Relaxed point defects in Zn2Mo3O8 (R-3m)

Each is one defect in a periodic cell, named by the atoms that it adds and removes. Nearby atoms may have rearranged, and its site needn't be the most stable one. Unless it was free, the lattice is the bulk crystal's, which may come from another functional.

Mo in place of one O atom (Mo19O47Zn12, charge +6), loosely relaxed in r2SCAN:
78
Lattice="-8.6502 -4.9942 0 -8.6502 4.9942 0 -2.8834 -1.6647 -10.4088" pbc="T T T"
Mo -14.68 -1.515 -10.306
Zn -5.778 -0.074 -9.67
Zn -11.473 0.032 -9.684
Zn -17.081 -0.127 -9.521
O -11.528 -3.323 -9.208
O -5.767 -3.241 -9.208
O -8.73 1.618 -9.196
O -14.495 -3.092 -9.08
O -13.216 -0.899 -9.084
O -10.049 -0.858 -8.754
O -4.278 -0.856 -8.756
O -11.539 1.733 -8.779
O -10.113 -5.827 -8.728
O -8.66 -3.306 -8.732
O -7.278 -0.864 -8.747
Mo -11.506 -4.807 -7.782
Mo -12.8 -2.59 -7.76
Mo -10.241 -2.607 -7.772
Mo -7.081 -2.577 -7.774
Mo -4.466 -2.569 -7.788
Mo -14.449 0.232 -7.76
Mo -8.682 0.164 -7.77
Mo -9.971 2.413 -7.761
Mo -16.089 -2.579 -7.75
O -8.65 -1.666 -6.667
O -14.449 -1.643 -6.749
O -2.899 -1.648 -6.678
O -13.007 -4.109 -6.642
O -5.776 -1.754 -6.552
O -17.285 -1.662 -6.586
O -11.592 -1.659 -6.627
O -15.844 0.801 -6.594
O -12.998 0.817 -6.634
O -7.221 0.871 -6.627
O -10.189 -4.102 -6.511
O -10.048 0.88 -6.537
Zn -8.698 -4.967 -5.606
Zn -11.531 0.013 -5.579
Zn -5.776 -0.027 -5.647
Zn -14.45 -1.642 -4.797
Zn -2.912 -1.642 -4.753
Zn -8.594 -1.704 -4.737
O -2.897 0.091 -3.866
O -7.289 2.477 -3.879
O -10.123 -2.463 -3.783
O -12.949 -2.435 -3.799
O -14.41 0.033 -3.755
O -8.69 0.014 -3.801
O -10.122 2.449 -3.79
O -13.001 2.467 -3.756
O -8.647 -4.977 -3.695
O -7.13 -2.542 -3.737
O -5.77 -0.011 -3.723
O -11.573 0.026 -3.632
Mo -4.17 0.953 -2.655
Mo -10.261 -4.077 -2.625
Mo -11.524 -1.87 -2.626
Mo -9.9 0.926 -2.627
Mo -7.365 0.942 -2.644
Mo -13.206 0.963 -2.608
Mo -8.667 3.133 -2.648
Mo -5.753 -1.779 -2.547
Mo -15.751 0.874 -2.535
O -5.779 1.598 -1.654
O -8.67 -3.385 -1.61
O -15.942 -0.808 -1.607
O -7.166 -0.779 -1.624
O -4.39 -0.768 -1.623
O -1.383 -0.785 -1.638
O -12.863 -0.76 -1.296
O -10.291 -0.715 -1.334
O -11.536 1.526 -1.311
O -11.548 -3.347 -1.185
O -8.628 1.675 -1.191
O -5.885 -3.257 -1.129
Zn -14.541 -1.761 -0.705
Zn -8.626 -1.668 -0.73
Zn -2.869 -1.515 -0.718

Mo in place of one O atom (Mo19O47Zn12, charge -2), loosely relaxed in r2SCAN:
78
Lattice="-8.6502 -4.9942 0 -8.6502 4.9942 0 -2.8834 -1.6647 -10.4088" pbc="T T T"
Zn -17.274 -0.012 -9.638
Zn -11.538 -0.009 -9.632
Zn -5.753 0.015 -9.644
O -11.457 -3.373 -9.184
O -14.396 1.636 -9.232
O -8.615 1.671 -9.241
O -8.589 -3.273 -8.805
O -18.755 -0.906 -8.8
O -15.774 -0.875 -8.787
O -7.241 -0.864 -8.775
O -4.309 -0.911 -8.791
O -10.012 -0.801 -8.792
O -11.521 1.718 -8.772
O -14.41 -3.28 -8.75
O -13.009 -0.857 -8.741
Mo -15.979 -2.596 -7.77
Mo -7.021 -2.612 -7.775
Mo -14.388 0.161 -7.761
Mo -8.638 0.179 -7.794
Mo -13.121 2.401 -7.787
Mo -9.891 2.401 -7.777
Mo -11.477 -4.87 -7.74
Mo -12.765 -2.617 -7.69
Mo -10.168 -2.608 -7.742
O -14.39 -1.679 -6.655
O -8.584 -1.647 -6.677
O -11.511 3.27 -6.677
O -17.283 -1.683 -6.566
O -15.836 0.831 -6.568
O -12.98 -4.314 -6.456
O -5.771 -1.769 -6.528
O -11.398 -1.583 -6.455
O -13.027 0.877 -6.517
O -9.998 0.893 -6.532
O -7.272 0.862 -6.525
Zn -8.995 -4.797 -5.901
Mo -11.38 -3.419 -5.602
Zn -5.893 -0.09 -5.602
Zn -11.504 0.157 -5.603
Zn -8.594 -1.637 -4.751
Zn -11.528 3.268 -4.751
Zn -14.455 -1.652 -4.739
O -12.83 -2.582 -4.111
O -10.181 -2.565 -4.063
O -2.873 0.114 -4.067
O -14.418 0.057 -3.852
O -10.051 2.429 -3.851
O -8.666 -4.987 -3.754
O -7.135 -2.505 -3.847
O -8.634 0.055 -3.83
O -13.015 2.453 -3.834
O -7.261 2.46 -3.845
O -11.527 0 -3.693
O -5.769 -0.008 -3.69
Mo -10.245 -4.07 -2.627
Mo -7.064 -4.067 -2.638
Mo -11.526 -1.878 -2.638
Mo -5.753 -1.849 -2.597
Mo -13.141 0.907 -2.607
Mo -9.926 0.904 -2.594
Mo -7.358 0.927 -2.597
Mo -4.139 0.938 -2.634
Mo -8.664 3.151 -2.643
O -8.636 -3.38 -1.623
O -15.919 -0.798 -1.634
O -12.933 -0.804 -1.624
O -10.122 -0.811 -1.603
O -7.156 -0.808 -1.598
O -4.37 -0.817 -1.616
O -11.53 1.592 -1.6
O -5.771 1.614 -1.619
O -10.039 4.171 -1.634
O -11.532 -3.329 -1.166
O -14.429 1.645 -1.159
O -8.649 1.683 -1.157
Zn -14.425 -1.658 -0.751
Zn -8.644 -1.677 -0.691
Zn -11.525 3.327 -0.739

Mo in place of one O atom (Mo19O47Zn12, charge +3, atomic moments summing to 2.8 μB), loosely relaxed in r2SCAN:
78
Lattice="-8.6502 -4.9942 0 -8.6502 4.9942 0 -2.8834 -1.6647 -10.4088" pbc="T T T"
Mo -14.585 -1.566 -10.309
Zn -11.473 0.023 -9.651
Zn -5.761 -0.064 -9.643
Zn -17.004 -0.176 -9.505
O -11.512 -3.341 -9.211
O -5.737 -3.29 -9.211
O -8.677 1.618 -9.211
O -14.429 -3.166 -8.959
O -13.117 -0.908 -8.961
O -8.634 -3.325 -8.767
O -10.024 -0.871 -8.76
O -7.257 -0.886 -8.755
O -4.259 -0.877 -8.762
O -18.741 -0.849 -8.764
O -11.514 1.727 -8.762
Mo -11.479 -4.831 -7.785
Mo -10.207 -2.629 -7.784
Mo -7.046 -2.585 -7.765
Mo -4.473 -2.577 -7.762
Mo -8.663 0.17 -7.763
Mo -9.939 2.39 -7.765
Mo -16.051 -2.616 -7.749
Mo -12.754 -2.622 -7.725
Mo -14.404 0.218 -7.747
O -14.419 -1.667 -6.722
O -8.64 -1.678 -6.672
O -11.52 3.328 -6.672
O -12.948 -4.151 -6.593
O -17.261 -1.685 -6.589
O -11.528 -1.694 -6.587
O -15.824 0.79 -6.596
O -12.982 0.812 -6.589
O -7.203 0.845 -6.594
O -10.145 -4.131 -6.52
O -5.758 -1.761 -6.519
O -10.014 0.866 -6.513
Zn -8.664 -4.993 -5.61
Zn -11.505 0 -5.592
Zn -5.753 -0.031 -5.629
Zn -8.67 -1.658 -4.754
Zn -14.474 -1.636 -4.784
Zn -2.926 -1.619 -4.754
O -2.933 0.11 -3.864
O -7.321 2.493 -3.874
O -10.171 -2.45 -3.791
O -7.188 -2.51 -3.84
O -4.388 -2.489 -3.796
O -12.987 -2.449 -3.801
O -8.724 0.046 -3.799
O -14.456 0.056 -3.799
O -10.131 2.487 -3.796
O -8.699 -4.966 -3.703
O -11.574 0.025 -3.664
O -5.809 0.027 -3.716
Mo -10.302 -4.056 -2.618
Mo -7.111 -4.03 -2.592
Mo -11.58 -1.857 -2.626
Mo -5.829 -1.813 -2.598
Mo -4.21 0.939 -2.619
Mo -13.229 0.979 -2.643
Mo -9.941 0.967 -2.626
Mo -7.4 0.965 -2.627
Mo -8.678 3.176 -2.619
O -8.704 -3.363 -1.616
O -15.973 -0.78 -1.616
O -7.203 -0.765 -1.624
O -4.428 -0.754 -1.614
O -1.432 -0.765 -1.629
O -5.82 1.63 -1.632
O -12.92 -0.726 -1.421
O -10.3 -0.709 -1.363
O -11.593 1.566 -1.424
O -11.583 -3.322 -1.163
O -8.67 1.703 -1.168
O -5.82 -3.296 -1.147
Zn -14.53 -1.671 -0.728
Zn -8.642 -1.662 -0.725
Zn -2.931 -1.557 -0.729

Mo in place of one O atom (Mo19O47Zn12, charge +1, atomic moments summing to 0.9 μB), loosely relaxed in r2SCAN:
78
Lattice="-8.6502 -4.9942 0 -8.6502 4.9942 0 -2.8834 -1.6647 -10.4088" pbc="T T T"
Mo -14.657 -1.523 -10.1
Zn -5.739 -0.099 -9.634
Zn -11.429 0.027 -9.637
Zn -16.981 -0.192 -9.468
O -11.478 -3.357 -9.206
O -5.728 -3.267 -9.244
O -8.7 1.599 -9.242
O -14.335 -3.233 -8.965
O -13.013 -0.944 -8.963
O -8.634 -3.318 -8.773
O -10.001 -0.887 -8.753
O -7.254 -0.894 -8.781
O -4.235 -0.884 -8.753
O -18.748 -0.849 -8.769
O -11.507 1.735 -8.782
Mo -16.014 -2.527 -7.877
Mo -14.453 0.149 -7.864
Mo -11.463 -4.851 -7.776
Mo -10.179 -2.628 -7.777
Mo -7.018 -2.594 -7.763
Mo -8.626 0.194 -7.756
Mo -13.125 2.374 -7.758
Mo -9.917 2.376 -7.756
Mo -12.724 -2.636 -7.725
O -14.403 -1.672 -6.752
O -8.616 -1.673 -6.658
O -11.515 3.308 -6.657
O -12.918 -4.156 -6.568
O -17.26 -1.7 -6.589
O -11.504 -1.713 -6.562
O -15.807 0.808 -6.592
O -12.99 0.784 -6.617
O -7.184 0.872 -6.629
O -10.134 -4.134 -6.506
O -5.739 -1.764 -6.515
O -10.001 0.85 -6.506
Zn -17.28 -0.013 -5.652
Zn -5.78 -0.011 -5.668
Zn -11.532 0.008 -5.614
Zn -14.488 -1.629 -4.825
Zn -8.692 -1.644 -4.758
Zn -2.938 -1.621 -4.756
O -2.949 0.121 -3.868
O -7.335 2.5 -3.874
O -7.201 -2.506 -3.845
O -4.387 -2.496 -3.775
O -13.007 -2.425 -3.786
O -10.189 -2.429 -3.78
O -14.456 0.047 -3.78
O -8.751 0.05 -3.785
O -10.157 2.486 -3.775
O -8.712 -4.962 -3.72
O -5.823 0.035 -3.729
O -11.59 0.034 -3.65
Mo -10.314 -4.042 -2.628
Mo -7.124 -4.027 -2.602
Mo -11.595 -1.83 -2.595
Mo -5.843 -1.809 -2.606
Mo -13.233 0.974 -2.604
Mo -9.971 0.963 -2.588
Mo -7.417 0.967 -2.634
Mo -4.227 0.953 -2.627
Mo -8.696 3.182 -2.625
O -8.717 -3.354 -1.622
O -15.99 -0.776 -1.62
O -7.219 -0.764 -1.629
O -1.45 -0.753 -1.64
O -4.44 -0.745 -1.627
O -5.837 1.634 -1.639
O -12.922 -0.71 -1.376
O -10.307 -0.708 -1.36
O -11.61 1.556 -1.38
O -11.594 -3.33 -1.163
O -5.858 -3.278 -1.153
O -8.667 1.714 -1.164
Zn -14.537 -1.659 -0.731
Zn -8.67 -1.65 -0.715
Zn -2.949 -1.56 -0.735

Mo in place of one O atom (Mo19O47Zn12, charge +5, atomic moments summing to 0.9 μB), loosely relaxed in r2SCAN:
78
Lattice="-8.6502 -4.9942 0 -8.6502 4.9942 0 -2.8834 -1.6647 -10.4088" pbc="T T T"
Mo -14.584 -1.564 -10.328
Zn -5.787 -0.075 -9.669
Zn -11.478 0.043 -9.672
Zn -17.043 -0.156 -9.491
O -11.52 -3.329 -9.22
O -5.761 -3.273 -9.199
O -8.703 1.631 -9.194
O -13.193 -0.861 -9.052
O -14.508 -3.123 -9.049
O -10.111 -5.833 -8.761
O -8.645 -3.312 -8.755
O -10.047 -0.856 -8.759
O -4.284 -0.855 -8.763
O -11.545 1.733 -8.754
O -7.277 -0.865 -8.749
Mo -11.494 -4.818 -7.791
Mo -10.222 -2.615 -7.785
Mo -7.065 -2.554 -7.758
Mo -4.495 -2.545 -7.76
Mo -9.973 2.395 -7.757
Mo -16.081 -2.607 -7.744
Mo -12.777 -2.605 -7.75
Mo -14.429 0.242 -7.742
Mo -8.697 0.178 -7.748
O -14.431 -1.655 -6.737
O -8.659 -1.67 -6.66
O -2.895 -1.648 -6.674
O -12.978 -4.116 -6.616
O -17.285 -1.673 -6.587
O -11.57 -1.684 -6.607
O -15.836 0.812 -6.585
O -13.015 0.826 -6.587
O -7.222 0.871 -6.59
O -10.174 -4.115 -6.517
O -5.78 -1.738 -6.504
O -10.044 0.876 -6.499
Zn -8.688 -4.974 -5.62
Zn -11.531 0 -5.601
Zn -5.766 -0.01 -5.635
Zn -14.455 -1.652 -4.808
Zn -2.914 -1.633 -4.767
Zn -8.615 -1.692 -4.746
O -2.913 0.09 -3.867
O -7.295 2.483 -3.879
O -10.142 -2.465 -3.797
O -12.96 -2.447 -3.81
O -14.415 0.028 -3.766
O -8.698 0.027 -3.802
O -12.995 2.475 -3.752
O -10.122 2.462 -3.805
O -8.653 -4.972 -3.701
O -7.148 -2.53 -3.75
O -11.582 0.027 -3.66
O -5.78 -0.006 -3.71
Mo -10.282 -4.076 -2.632
Mo -11.544 -1.864 -2.64
Mo -9.92 0.939 -2.638
Mo -13.215 0.961 -2.629
Mo -7.374 0.959 -2.642
Mo -4.183 0.952 -2.645
Mo -8.677 3.146 -2.647
Mo -7.112 -4.101 -2.546
Mo -5.773 -1.778 -2.547
O -8.676 -3.383 -1.623
O -15.936 -0.798 -1.625
O -7.174 -0.781 -1.629
O -4.394 -0.778 -1.625
O -1.401 -0.779 -1.637
O -5.795 1.607 -1.641
O -12.882 -0.743 -1.352
O -10.274 -0.728 -1.381
O -11.555 1.535 -1.355
O -11.557 -3.331 -1.19
O -8.649 1.684 -1.195
O -5.854 -3.279 -1.132
Zn -14.516 -1.726 -0.703
Zn -8.626 -1.676 -0.727
Zn -2.882 -1.547 -0.707

Mo in place of one O atom (Mo19O47Zn12, charge -1, atomic moments summing to 0.9 μB), loosely relaxed in r2SCAN:
78
Lattice="-8.6502 -4.9942 0 -8.6502 4.9942 0 -2.8834 -1.6647 -10.4088" pbc="T T T"
Zn -17.272 -0.013 -9.637
Zn -11.538 -0.009 -9.629
Zn -5.753 0.015 -9.635
O -11.458 -3.372 -9.178
O -14.396 1.633 -9.233
O -8.614 1.67 -9.24
O -8.596 -3.274 -8.804
O -18.758 -0.9 -8.8
O -15.77 -0.878 -8.793
O -7.245 -0.868 -8.78
O -4.305 -0.908 -8.79
O -10.015 -0.808 -8.791
O -11.519 1.721 -8.777
O -14.402 -3.28 -8.745
O -13.005 -0.864 -8.737
Mo -15.978 -2.595 -7.772
Mo -7.021 -2.614 -7.778
Mo -14.388 0.158 -7.763
Mo -8.636 0.177 -7.796
Mo -13.12 2.398 -7.789
Mo -9.89 2.4 -7.778
Mo -11.478 -4.872 -7.739
Mo -12.762 -2.619 -7.683
Mo -10.168 -2.608 -7.741
O -14.386 -1.681 -6.654
O -8.583 -1.648 -6.678
O -11.511 3.268 -6.677
O -17.282 -1.681 -6.569
O -15.836 0.829 -6.572
O -5.771 -1.772 -6.531
O -13.028 0.876 -6.518
O -9.994 0.894 -6.534
O -7.272 0.862 -6.527
O -12.968 -4.315 -6.439
O -11.391 -1.595 -6.437
Zn -8.996 -4.794 -5.925
Mo -11.366 -3.426 -5.588
Zn -5.893 -0.093 -5.616
Zn -11.502 0.158 -5.619
Zn -14.46 -1.645 -4.752
Zn -8.596 -1.64 -4.762
Zn -11.527 3.273 -4.762
O -12.84 -2.575 -4.048
O -10.175 -2.562 -4.009
O -2.871 0.108 -4.01
O -14.415 0.057 -3.85
O -7.143 -2.508 -3.846
O -8.64 0.053 -3.833
O -10.052 2.44 -3.848
O -13.017 2.461 -3.835
O -7.256 2.459 -3.845
O -8.662 -4.989 -3.745
O -11.529 0.005 -3.699
O -5.773 -0.008 -3.695
Mo -8.656 3.147 -2.651
Mo -10.224 -4.081 -2.615
Mo -7.059 -4.072 -2.646
Mo -11.529 -1.856 -2.626
Mo -5.762 -1.851 -2.609
Mo -13.14 0.918 -2.619
Mo -9.928 0.913 -2.606
Mo -7.367 0.922 -2.609
Mo -4.159 0.93 -2.623
O -1.413 -0.815 -1.651
O -8.654 -3.36 -1.641
O -15.934 -0.791 -1.632
O -12.94 -0.828 -1.648
O -10.118 -0.832 -1.628
O -7.143 -0.798 -1.599
O -4.351 -0.808 -1.636
O -11.533 1.578 -1.602
O -5.756 1.629 -1.641
O -11.533 -3.327 -1.168
O -14.428 1.647 -1.17
O -8.65 1.681 -1.167
Zn -14.44 -1.652 -0.737
Zn -8.633 -1.662 -0.671
Zn -11.53 3.315 -0.728

Mo in place of one Zn atom (Mo19O48Zn11, charge +2, atomic moments summing to 1.9 μB), loosely relaxed in r2SCAN:
78
Lattice="-8.6502 -4.9942 0 -8.6502 4.9942 0 -2.8834 -1.6647 -10.4088" pbc="T T T"
Zn -8.686 -5.015 -9.632
Zn -11.5 -0.015 -9.636
Zn -5.763 0.039 -9.636
O -11.533 -3.335 -9.227
O -14.414 1.664 -9.246
O -8.655 1.668 -9.226
O -10.171 -5.871 -8.775
O -8.638 -3.267 -8.793
O -14.416 -3.237 -8.788
O -15.799 -0.853 -8.792
O -13.033 -0.852 -8.793
O -10.012 -0.877 -8.788
O -7.254 -0.872 -8.794
O -4.276 -0.873 -8.784
O -11.545 1.729 -8.784
Mo -11.539 -4.809 -7.766
Mo -16.021 -2.583 -7.779
Mo -12.812 -2.584 -7.777
Mo -10.248 -2.594 -7.78
Mo -7.06 -2.58 -7.772
Mo -4.471 -2.581 -7.764
Mo -14.414 0.171 -7.77
Mo -8.644 0.185 -7.777
Mo -9.936 2.402 -7.767
O -14.416 -1.653 -6.695
O -8.64 -1.67 -6.695
O -2.894 -1.67 -6.667
O -12.929 -4.125 -6.551
O -10.143 -4.134 -6.552
O -7.152 -4.129 -6.554
O -17.302 -1.723 -6.553
O -11.528 -1.719 -6.561
O -10.036 0.855 -6.552
O -7.254 0.865 -6.562
O -5.77 -1.73 -6.546
O -13.034 0.864 -6.545
Zn -8.644 -4.991 -5.669
Zn -11.535 0 -5.668
Zn -5.768 -0.001 -5.668
Zn -14.412 -1.66 -4.801
Zn -8.645 -1.661 -4.802
Zn -2.885 -1.666 -4.762
O -12.923 -2.497 -3.871
O -10.139 -2.495 -3.871
O -7.18 -2.538 -3.87
O -14.438 0.048 -3.87
O -8.627 0.047 -3.871
O -7.232 2.457 -3.873
O -4.363 -2.516 -3.806
O -2.883 0.044 -3.811
O -10.053 2.477 -3.812
O -8.661 -5 -3.727
O -11.534 0.014 -3.725
O -5.757 -0.005 -3.725
Mo -10.247 -4.005 -2.668
Mo -5.826 -1.878 -2.662
Mo -13.19 0.89 -2.662
Mo -9.878 0.891 -2.664
Mo -4.17 0.99 -2.666
Mo -8.592 3.116 -2.667
Mo -7.077 -4.085 -2.631
Mo -11.531 -1.816 -2.635
Mo -7.341 0.912 -2.635
O -8.671 -3.396 -1.628
O -15.925 -0.816 -1.629
O -12.922 -0.779 -1.627
O -10.142 -0.777 -1.625
O -7.139 -0.812 -1.629
O -4.36 -0.812 -1.586
O -1.405 -0.811 -1.585
O -11.533 1.633 -1.59
O -5.745 1.596 -1.627
O -11.533 -3.291 -1.193
O -5.803 -3.349 -1.187
O -8.617 1.647 -1.191
Mo -2.882 -1.659 -0.767
Zn -14.413 -1.663 -0.728
Zn -8.648 -1.662 -0.728

Mo in place of one Zn atom (Mo19O48Zn11, charge +3, atomic moments summing to 0.9 μB), loosely relaxed in r2SCAN:
78
Lattice="-8.6502 -4.9942 0 -8.6502 4.9942 0 -2.8834 -1.6647 -10.4088" pbc="T T T"
Zn -8.691 -5.017 -9.628
Zn -11.481 -0.017 -9.635
Zn -5.756 0.056 -9.634
O -14.442 1.649 -9.312
O -11.529 -3.336 -9.219
O -8.654 1.673 -9.219
O -10.172 -5.871 -8.77
O -8.636 -3.26 -8.805
O -14.41 -3.227 -8.786
O -15.792 -0.852 -8.805
O -13.025 -0.85 -8.805
O -10.001 -0.876 -8.786
O -7.25 -0.865 -8.805
O -4.271 -0.872 -8.793
O -11.541 1.734 -8.794
Mo -11.533 -4.808 -7.76
Mo -16.017 -2.577 -7.777
Mo -12.807 -2.586 -7.772
Mo -10.241 -2.593 -7.778
Mo -7.056 -2.563 -7.808
Mo -4.46 -2.573 -7.79
Mo -14.399 0.167 -7.807
Mo -8.645 0.192 -7.772
Mo -9.932 2.406 -7.761
O -8.62 -1.675 -6.704
O -2.907 -1.677 -6.666
O -14.411 -1.633 -6.704
O -7.142 -4.123 -6.594
O -11.523 -1.715 -6.563
O -5.764 -1.735 -6.568
O -13.036 0.872 -6.567
O -7.248 0.867 -6.562
O -12.925 -4.125 -6.547
O -10.137 -4.13 -6.549
O -17.297 -1.718 -6.549
O -10.035 0.859 -6.547
Zn -8.625 -4.979 -5.677
Zn -11.545 0.007 -5.676
Zn -5.767 -0.012 -5.676
Zn -14.418 -1.665 -4.816
Zn -8.652 -1.665 -4.816
Zn -2.89 -1.669 -4.767
O -12.925 -2.497 -3.875
O -10.141 -2.497 -3.869
O -7.19 -2.545 -3.872
O -14.45 0.042 -3.873
O -8.626 0.046 -3.876
O -7.234 2.457 -3.87
O -4.357 -2.513 -3.773
O -2.881 0.021 -3.772
O -10.072 2.49 -3.772
O -8.671 -5.006 -3.719
O -11.54 0.02 -3.723
O -5.754 -0.014 -3.723
Mo -10.249 -3.991 -2.662
Mo -5.855 -1.893 -2.669
Mo -13.218 0.872 -2.67
Mo -9.868 0.875 -2.675
Mo -4.176 1.005 -2.675
Mo -8.58 3.108 -2.662
Mo -7.094 -4.095 -2.624
Mo -11.535 -1.806 -2.634
Mo -7.332 0.903 -2.634
O -8.681 -3.398 -1.619
O -15.932 -0.823 -1.619
O -12.928 -0.776 -1.626
O -10.148 -0.769 -1.621
O -7.139 -0.819 -1.627
O -5.74 1.586 -1.622
O -4.34 -0.833 -1.536
O -1.407 -0.813 -1.481
O -11.54 1.655 -1.54
O -5.821 -3.36 -1.191
O -11.54 -3.276 -1.198
O -8.608 1.632 -1.198
Mo -2.887 -1.666 -0.793
Zn -14.415 -1.669 -0.715
Zn -8.655 -1.661 -0.715

Mo in place of one Zn atom (Mo19O48Zn11, charge +1, atomic moments summing to 2.8 μB), loosely relaxed in r2SCAN:
78
Lattice="-8.6502 -4.9942 0 -8.6502 4.9942 0 -2.8834 -1.6647 -10.4088" pbc="T T T"
Zn -8.679 -5.01 -9.633
Zn -11.505 -0.012 -9.636
Zn -5.764 0.032 -9.638
O -11.533 -3.334 -9.233
O -14.416 1.664 -9.2
O -8.654 1.668 -9.234
O -10.168 -5.869 -8.773
O -8.635 -3.267 -8.778
O -14.416 -3.24 -8.788
O -10.014 -0.876 -8.788
O -7.252 -0.876 -8.781
O -4.279 -0.875 -8.772
O -15.797 -0.849 -8.778
O -13.035 -0.848 -8.78
O -11.548 1.728 -8.773
Mo -11.539 -4.807 -7.768
Mo -16.023 -2.585 -7.78
Mo -12.811 -2.584 -7.777
Mo -10.25 -2.594 -7.78
Mo -8.644 0.188 -7.777
Mo -9.933 2.4 -7.769
Mo -7.055 -2.584 -7.743
Mo -4.476 -2.584 -7.738
Mo -14.415 0.177 -7.742
O -14.416 -1.662 -6.686
O -8.647 -1.665 -6.686
O -2.887 -1.667 -6.667
O -12.93 -4.123 -6.554
O -10.145 -4.134 -6.554
O -17.303 -1.724 -6.555
O -11.527 -1.719 -6.562
O -10.036 0.852 -6.555
O -7.252 0.865 -6.562
O -7.161 -4.134 -6.529
O -5.77 -1.721 -6.525
O -13.025 0.858 -6.525
Zn -8.658 -4.999 -5.657
Zn -11.525 -0.005 -5.653
Zn -5.768 0.01 -5.654
Zn -14.414 -1.66 -4.781
Zn -8.645 -1.662 -4.781
Zn -11.541 3.323 -4.744
O -12.916 -2.495 -3.876
O -10.145 -2.49 -3.873
O -7.182 -2.549 -3.886
O -4.389 -2.532 -3.869
O -14.448 0.052 -3.887
O -8.621 0.053 -3.88
O -2.881 0.058 -3.851
O -7.23 2.448 -3.877
O -10.036 2.47 -3.856
O -8.657 -4.998 -3.73
O -11.533 0.012 -3.724
O -5.758 -0.003 -3.726
Mo -10.251 -4.009 -2.672
Mo -5.817 -1.889 -2.663
Mo -13.195 0.904 -2.662
Mo -9.877 0.9 -2.666
Mo -4.162 0.986 -2.669
Mo -8.598 3.114 -2.67
Mo -7.068 -4.081 -2.632
Mo -11.536 -1.815 -2.63
Mo -7.344 0.908 -2.631
O -11.533 1.675 -1.652
O -8.673 -3.4 -1.626
O -15.929 -0.814 -1.626
O -12.921 -0.778 -1.627
O -10.14 -0.772 -1.626
O -7.139 -0.809 -1.626
O -4.324 -0.833 -1.647
O -1.432 -0.827 -1.642
O -5.74 1.595 -1.627
O -11.532 -3.303 -1.184
O -5.793 -3.343 -1.173
O -8.627 1.654 -1.181
Zn -14.414 -1.662 -0.747
Zn -8.647 -1.664 -0.746
Mo -2.881 -1.659 -0.741
